Relaxed structures: amorphous Al40.5Y36La17Si6.5 oxide

A learned potential made each cell by melting and quenching, and set its density. DFT then relaxed only the atoms.

A cell of the glass (Al13La5O49Si2Y12), relaxed in r2SCAN:
81
Lattice="10.3462 0 0 0 10.3462 0 0 0 10.3462" pbc="T T T"
O 0.228 6.964 0.377
Si 1.842 7.325 0.395
O 2.642 5.955 0.654
O 8.995 1.154 0.912
Si 9.15 2.758 0.914
O 5.938 1.596 1.007
Y 0.248 10.046 1.018
O 0.308 3.328 1.136
Y 7.096 5.355 1.133
O 5.299 6.82 1.199
Al 5.352 8.575 1.295
O 6.914 9.264 1.742
O 1.846 8.307 1.764
O 3.668 3.268 1.978
O 8.136 3.312 2.075
O 4.293 9.427 2.452
O 1.148 0.832 2.617
Y 3.947 5.465 2.556
O 8.623 6.138 2.77
Y 0.229 6.875 2.985
O 9.639 8.994 2.987
La 4.975 1.388 3.081
Y 1.678 2.973 3.11
Al 2.898 8.773 3.233
Al 7.868 9.265 3.208
O 1.773 5.25 3.254
O 6.134 5.332 3.33
Al 8.188 2.357 3.612
O 8.059 0.577 3.897
O 3.351 7.212 3.913
Al 7.429 6.349 4.013
O 9.811 2.627 4.299
O 7.109 8.053 4.287
O 6.642 2.768 4.384
Y 0.06 0.295 4.465
O 3.121 1.895 4.545
O 4.156 4.777 4.803
O 2.35 9.56 4.756
Al 5.947 4.345 4.982
Al 2.326 5.888 4.998
O 0.687 6.834 5.126
O 5.115 0.268 5.419
O 7.535 5.331 5.464
Al 3.335 0.447 5.705
O 1.575 4.327 5.66
Y 9.796 4.497 5.819
La 4.967 7.96 5.771
Y 3.33 3.485 6.496
O 0.075 10.016 6.544
Y 6.61 1.593 6.567
O 3.031 6.634 6.556
O 5.629 3.581 6.667
Y 1.459 8.171 6.928
O 2.617 1.419 6.993
O 8.335 3.064 6.954
O 3.626 9.354 7.288
O 5.929 6.743 7.435
O 9.724 5.147 7.842
Y 7.363 5.076 7.963
O 9.865 7.94 8
O 8.396 0.72 8.188
Al 9.634 9.727 8.191
Al 9.146 2.332 8.305
O 0.541 2.455 8.411
O 5.604 0.961 8.451
Al 1.71 1.125 8.462
O 3.067 4.237 8.622
Al 4.263 10.143 8.774
La 4.309 6.408 8.998
O 0.691 10.243 9.158
O 2.293 7.85 9.304
La 0.886 4.578 9.434
O 3.084 0.885 9.558
Al 9.248 7.464 9.567
O 5.885 4.651 9.715
O 8.624 3.251 9.774
O 8.046 6.272 9.801
O 5.135 9.111 9.95
O 8.847 9.118 9.963
La 4.488 2.776 10.053
Y 7.115 0.203 10.16

A cell of the glass (Al13La6O49Si2Y11), relaxed in r2SCAN:
81
Lattice="10.364 0 0 0 10.364 0 0 0 10.364" pbc="T T T"
O 3.165 9.3 0.086
O 3.003 2.448 0.207
O 4.172 6.893 0.393
Al 5.751 6.208 0.749
Y 0.026 4.23 0.754
Y 1.82 7.536 0.897
O 10.037 6.552 0.952
Y 2.423 0.592 1.278
O 2.004 5.197 1.486
La 9.389 0.759 1.552
O 5.464 4.642 1.567
O 7.076 7.025 1.637
O 6.572 9.987 1.61
O 8.43 4.636 1.796
O 0.919 9.388 1.772
O 6.966 2.167 2.043
O 0.637 2.417 2.037
Y 3.598 3.57 2.002
O 4.451 1.036 2.317
Al 8.898 6.374 2.409
Si 6.052 0.915 2.478
O 9.105 8.158 2.914
Al 1.738 5.61 3.189
O 2.454 7.245 3.226
Y 6.834 4.118 3.476
O 0.042 5.734 3.494
Y 7.046 8.363 3.521
O 2.104 0.758 3.6
O 4.821 3.093 3.945
O 2.346 4.153 3.899
O 6.399 0.403 4.016
La 0.567 9.149 4.033
O 9.524 0.93 4.125
O 8.011 6.085 4.176
Y 0.9 2.412 4.317
Al 3.536 7.503 4.627
Y 3.988 0.93 4.69
O 5.284 7.592 4.682
O 7.638 2.706 5.014
Al 9.578 5.992 5.026
Al 7.941 0.836 5.06
O 2.975 9.046 5.287
O 8.235 9.32 5.254
Y 3.805 4.109 5.704
O 3.029 6.237 5.724
O 2.655 2.189 5.829
O 10.285 7.444 5.823
O 6.043 4.826 5.904
O 10.176 4.805 6.151
Al 6.85 3.346 6.475
Al 9.029 8.489 6.548
O 7.496 0.875 6.834
O 4.736 10.336 6.856
La 5.897 6.802 7.009
Al 3.412 9.236 6.978
O 5.351 2.599 7.097
Y 1.538 6.143 7.446
O 8.031 7.394 7.436
Al 5.91 1.011 7.581
O 0.124 2.418 7.556
Al 9.694 3.985 7.626
O 9.911 9.594 7.614
O 2.723 4.421 7.699
O 2.096 10.057 7.716
O 7.982 3.551 7.826
O 3.775 7.822 7.969
La 2.36 2.239 8.276
Y 8.977 1.15 8.496
Si 0.867 9.533 8.632
O 10.32 5.027 8.904
O 0.957 7.96 9.082
O 6.365 1.097 9.306
O 5.964 8.623 9.429
O 6.592 5.761 9.583
O 0.657 0.397 9.686
Al 4.279 8.241 9.654
La 8.533 7.318 9.767
O 8.435 9.792 10.038
La 6.962 3.487 10.236
Al 6.708 9.969 10.198
O 9.04 2.481 10.294

A cell of the glass (Al13La5O49Si2Y12), relaxed in r2SCAN:
81
Lattice="10.3462 0 0 0 10.3462 0 0 0 10.3462" pbc="T T T"
O 7.555 4.92 0.071
Y 4.566 2.93 0.266
O 9.967 3.495 0.415
Y 9.641 5.81 0.435
Al 2.014 8.282 0.536
O 2.31 2.301 0.585
O 7.618 9.193 0.733
Y 9.738 9.867 0.967
O 5.006 0.914 1.168
O 0.451 7.777 1.232
O 6.081 6.864 1.471
O 3.025 6.06 1.572
O 3.247 8.808 1.61
Y 2.795 0.521 1.888
O 8.534 6.645 2.214
Al 7.411 8.153 2.151
O 4.963 3.57 2.39
O 0.617 0.601 2.614
O 0.458 5.604 2.722
La 0.123 2.923 2.762
O 8.087 2.296 2.949
La 7.013 4.686 2.851
Al 10.094 7.34 2.919
Y 4.553 7.572 2.893
Al 2.199 5.442 2.988
O 9.015 8.91 2.959
O 6.166 9.079 3.08
Y 6.259 0.959 3.15
O 2.384 3.742 3.43
O 3.892 1.352 3.785
Al 4.148 3.204 3.982
O 5.986 6.213 4.149
O 2.928 6.543 4.149
O 0.614 8.052 4.399
O 3.291 9.293 4.397
Y 9.954 10.108 4.585
O 5.984 2.931 4.719
O 8.636 4.714 4.829
O 7.709 0.19 5.027
O 10.236 2.071 4.988
Al 2.282 7.925 4.954
Si 3.656 0.377 5.121
Y 8.096 2.51 5.381
O 3.589 3.524 5.658
Al 6.163 6.598 5.795
O 5.083 0.443 5.902
O 2.407 0.862 6.016
Al 6.531 9.773 6.122
O 5.711 8.232 6.162
La 1.474 3.275 6.303
Si 8.83 5.305 6.33
O 7.893 6.694 6.545
O 0.036 5.629 6.688
O 2.504 7.918 6.685
O 5.186 5.738 6.935
O 10.209 9.546 7.114
La 5.273 3.451 7.17
O 8.193 1.577 7.303
O 8.152 4.174 7.285
Y 0.658 7.521 7.707
O 7.492 9.373 7.705
Al 8.935 0.134 7.905
Y 4.36 7.637 7.923
Al 7.769 7.635 8.155
La 2.523 0.577 8.42
O 0.707 2.443 8.382
O 3.599 2.613 8.502
O 4.482 9.674 8.743
O 9.245 7.231 9.018
O 6.337 7.27 9.037
Y 8.397 2.861 9.153
O 6.315 2.257 9.429
O 2.523 7.333 9.448
O 8.9 0.642 9.596
O 1.556 4.91 9.71
Y 6.254 0.01 9.84
O 4.621 5.217 9.841
Al 1.181 3.206 9.89
Al 2.974 5.761 10.225
Al 6.183 6.038 10.272
O 1.45 9.852 10.279

A cell of the glass (Al13La6O49Si2Y11), relaxed in r2SCAN:
81
Lattice="10.364 0 0 0 10.364 0 0 0 10.364" pbc="T T T"
Al 3.497 1.718 0.06
O 7.527 3.375 0.07
O 6.867 10.005 0.726
O 3.213 5.653 0.803
Al 1.249 9.188 1.136
O 7.723 6.462 1.218
O 2.802 8.381 1.408
O 0.94 0.371 1.804
Al 9.473 6.669 1.759
O 10.196 8.325 1.756
O 3.491 1.465 1.874
La 4.435 3.972 2.027
O 10.084 4.935 1.99
Y 8.101 3.61 2.131
Al 2.985 6.783 2.115
Y 5.356 0.134 2.283
La 8.876 0.075 2.27
O 1.869 3.51 2.29
Al 1.773 1.705 2.543
O 9.677 2.192 2.72
O 6.439 1.846 2.8
O 6.444 4.612 3.056
Si 0.96 4.654 3.06
O 1.694 6.103 3.12
O 4.417 6.547 3.11
Y 6.759 6.796 3.282
O 6.954 9.224 3.355
O 8.906 6.745 3.518
O 1.57 1.568 4.311
Al 10.016 2.221 4.517
O 0.607 4.054 4.528
O 3.949 4.125 4.555
O 4.63 9.264 4.597
O 9.625 0.304 4.7
Al 4.311 5.84 4.743
O 8.502 3.165 4.899
La 9.885 8.123 5.044
Al 6.349 9.53 4.991
La 6.264 3.06 5.113
O 1.751 9.147 5.196
O 5.934 6.16 5.37
Al 3.346 8.587 5.629
Al 1.041 0.355 5.737
O 3.165 6.761 5.735
O 6.34 0.755 5.751
Y 2.548 3.006 5.943
O 7.442 8.653 6.057
O 0.156 2.042 6.377
La 9.602 4.43 6.715
O 9.918 6.739 6.813
O 2.444 0.919 6.871
Y 8.301 0.538 6.983
O 4.646 2.79 7.018
O 10.336 9.792 7.13
O 4.134 8.768 7.24
O 1.885 4.551 7.326
Al 2.882 6.006 7.36
Y 6.118 7.245 7.356
Y 4.664 0.624 7.487
O 7.544 2.855 7.635
O 4.516 5.748 7.959
O 6.615 10.233 8.376
O 7.289 5.746 8.531
Y 0.03 8.005 8.541
Y 0.83 1.101 8.615
Y 5.761 3.99 8.649
O 2.031 6.978 8.553
O 9.987 3.559 8.866
O 9.068 1.036 9.094
Al 8.487 2.69 9.166
O 8.149 8.302 9.325
Y 3.46 8.409 9.477
O 3.962 0.261 9.6
O 5.64 8.12 9.605
Si 6.82 9.258 9.655
O 1.292 9.422 9.738
O 1.961 2.354 9.949
La 1.362 4.668 9.942
Al 8.074 6.546 9.866
O 9.85 6.409 10.143
O 4.62 3.045 10.237

A cell of the glass (Al13La5O49Si2Y12), relaxed in r2SCAN:
81
Lattice="10.3462 0 0 0 10.3462 0 0 0 10.3462" pbc="T T T"
O 0.594 3.778 0.025
O 3.39 3.221 0.342
O 0.357 1.084 0.404
O 2.056 6.951 0.408
Al 5.924 0.518 0.466
Al 7.916 5.157 0.637
Y 4.24 7.494 0.629
Al 5.12 3.805 0.678
O 4.543 9.755 0.7
Al 9.225 0.089 1.016
La 2.782 1.125 1.011
Y 0.017 7.614 1.018
O 7.361 9.904 0.958
O 5.628 2.057 1.263
O 4.25 5.344 1.311
Al 10.246 2.729 1.361
Y 2.127 4.705 1.454
O 6.554 4.466 1.649
O 9.128 4.166 1.884
O 8.383 6.644 1.863
O 8.969 1.571 2.033
O 1.325 2.793 2.435
O 9.636 9.294 2.383
O 5.434 7.65 2.642
Y 7.507 8.545 2.912
O 2.608 0.005 2.995
Al 9.085 5.493 3.029
La 7.282 2.687 3.134
O 0.376 6.182 3.13
Y 5.065 5.528 3.439
O 2.883 5.993 3.5
La 0.582 0.469 3.967
La 4.195 9.241 4.041
O 6.548 10.243 3.967
O 5.097 3.316 4.181
O 7.978 4.942 4.262
Si 1.558 6.544 4.265
O 1.639 8.153 4.547
O 7.963 7.556 4.95
O 9.881 2.331 5.095
Si 4.433 2.684 5.532
O 5.592 6.129 5.517
Al 6.393 0.46 5.611
Al 7.342 5.94 5.574
O 4.716 1.03 5.676
O 2.864 2.963 5.684
O 1.246 5.862 5.672
O 1.513 0.113 6.033
O 7.27 1.917 5.952
Y 0.913 3.741 6.023
O 9.111 10.112 6.05
O 3.749 8.699 6.242
Al 2.006 8.798 6.19
Al 8.925 1.505 6.279
Al 8.136 8.666 6.307
O 6.589 9.479 6.763
O 5.053 3.3 6.926
O 7.403 5.148 7.179
O 8.45 7.571 7.633
O 10.055 4.889 7.702
Y 5.216 5.812 7.796
O 1.427 8.373 7.771
O 9.108 2.029 7.967
O 1.182 2.764 7.975
Y 4.54 9.79 7.995
Y 6.922 2.848 8.173
O 3.13 5.281 8.199
La 0.7 0.29 8.348
Y 3.32 3.085 8.431
Al 8.568 5.799 8.449
Y 1.281 6.362 8.462
Al 10.056 3.471 8.841
O 2.989 0.773 8.866
O 5.11 7.856 8.955
O 6.158 0.75 9.058
O 5.465 4.013 9.304
Y 7.467 8.467 9.351
O 8.388 4.058 9.534
O 7.2 6.324 9.727
O 9.764 6.435 9.731
O 9.499 9.25 9.998

A cell of the glass (Al13La6O49Si2Y11), relaxed in r2SCAN:
81
Lattice="10.364 0 0 0 10.364 0 0 0 10.364" pbc="T T T"
O 0.279 8.568 0.091
Y 0.589 0.493 0.294
O 7.909 7.293 0.279
Al 6.434 8.28 0.282
O 2.758 5.354 0.411
La 2.523 7.814 0.569
O 9.565 4.975 0.963
O 2.449 10.169 1.502
Al 3.729 1.055 1.572
O 9.151 10.246 1.615
O 5.218 4.698 1.87
O 5.943 8.575 1.918
O 0.05 2.088 1.986
O 7.721 2.162 2.05
Y 9.542 8.03 2.092
O 3.026 2.539 2.342
Si 9.013 1.267 2.448
O 1.147 7.094 2.398
O 5.219 0.962 2.571
Y 2.942 5.107 2.606
O 3.76 7.139 2.637
Y 5.939 6.545 2.942
O 8.17 6.552 2.993
Al 1.422 2.424 3.06
Al 5.571 9.721 3.219
Y 5.929 3.036 3.265
Y 9.302 4.744 3.254
O 1.188 4.064 3.653
O 9.197 0.961 4.025
Y 2.368 8.269 3.988
O 7.009 9.417 4.207
O 4.16 9.57 4.269
O 1.413 1.327 4.395
O 7.652 3.794 4.411
O 0.015 8.717 4.372
O 4.402 5.187 4.49
Al 0.204 0.091 5.021
O 6.198 6.849 5.179
O 5.361 2.157 5.291
Y 3.38 0.999 5.44
O 9.862 5.516 5.379
O 1.783 6.699 5.431
Al 7.154 8.286 5.548
La 7.416 1.022 5.698
Al 10.29 7.303 5.651
Si 4.968 5.955 5.808
O 1.829 9.789 5.859
Y 1.48 4.28 5.998
O 8.605 7.653 6.277
O 3.25 3.021 6.395
O 9.594 0.528 6.494
O 4.093 7.01 6.68
La 8.183 4.69 6.802
O 5.618 4.866 6.83
O 6.512 9.345 6.785
Al 5.069 3.14 6.9
Al 2.304 6.97 7.197
O 10.362 3.177 7.317
O 0.663 7.932 7.256
O 6.857 2.531 7.445
Al 1.843 9.536 7.587
O 3.494 0.414 7.753
Al 10.114 1.503 7.88
O 1.957 5.395 7.864
Y 4.957 8.967 8.188
O 2.794 8.29 8.429
O 0.736 0.122 8.487
La 9.126 8.375 8.601
O 4.578 3.113 8.686
O 9.123 5.834 8.686
Al 3.46 1.755 9.019
O 9.182 1.599 9.375
O 6.689 9.602 9.54
La 0.838 4.315 9.614
O 1.897 2.208 9.695
La 6.917 1.898 9.816
O 6.982 4.461 9.919
Y 4.86 5.027 9.936
O 5.136 7.315 9.853
O 4.444 1.095 10.334
Al 8.311 5.57 10.252
